Computed properties of KLaSnF6 (P3)

KLaSnF6 was modelled from CsLaPbF6 (P3; itself a constructed crystal) by replacing Cs by K, then replacing Pb by Sn.

Method
The geometry is from PBEsol (420 eV cutoff) under symmetry constraints. Values from the hybrid HSE06, the machine-learned potential PET-MAD-S 1.6 and r2SCAN follow a separate relaxation.

Computing times, on virtual CPUs of a shared Intel Xeon server
Method | k-points | One run
PBEsol | 4×4×6 | 43 s on 1 CPU
r2SCAN | 4×4×6 | 24 s on 1 CPU
RS-DDH | 2×2×4 | 46 s on 1 CPU
HSE06 | 3×3×4 | 93 s on 1 CPU
PET-MAD-S 1.6 | n/a | under 1 s on 1 CPU
One run is the wall time to compute the 9-atom cell from scratch, at fixed geometry with those k-points, plus any analysis of its bands, orbitals and charges, which differs between methods. One run of RS-DDH leaves out the run for its permittivity. Semilocal runs correct the energies, forces and stresses of HSE06 for a coarse k-mesh, and a single run's time leaves them out.

The HSE06 k-mesh is coarse, which can put its gap about 0.05 eV off.

Structure
The crystal is trigonal (P3). Its primitive cell in fractional coordinates:
a, b, c = 6.501, 6.501, 3.793 Å; α, β, γ = 90°, 90°, 120°
F 0.3057 0.9342 0.4834
F 0.6285 0.6943 0.4834
F 0.0658 0.3715 0.4834
F 0.9031 0.5753 0.9591
F 0.6723 0.0969 0.9591
F 0.4247 0.3277 0.9591
K 0 0 0.0344
La 0.6667 0.3333 0.4607
Sn 0.3333 0.6667 0.8351

Sn has 6 F at 2.27 to 2.60 Å.

Stability
At 0 K, PBEsol finds no imaginary vibration at the zone centre.

Properties
Property | PBEsol | HSE06 | PET-MAD-S 1.6 | r2SCAN
Band gap (eV) | 3.95 | 5.37 | n/a | 4.43
Formation energy (eV/atom) | −3.225 | −3.322 | −3.488 | −3.459
Volume per atom (Å³) | 15.43 | 16.13 | 15.63 | 15.74
Mean static permittivity | 19.1 | n/a | n/a | 16.7
Bulk modulus (GPa) | 52 | 41 | 52 | 50
Harmonic-mean electron mass (m_e) | 1.568 | 1.260 | n/a | 1.581
Harmonic-mean hole mass (m_e) | 2.40 | 2.50 | n/a | 2.57
Mean electronic permittivity | 2.96 | n/a | n/a | 2.75

In PBEsol the gap is direct; the valence edge is mainly Sn s and F p.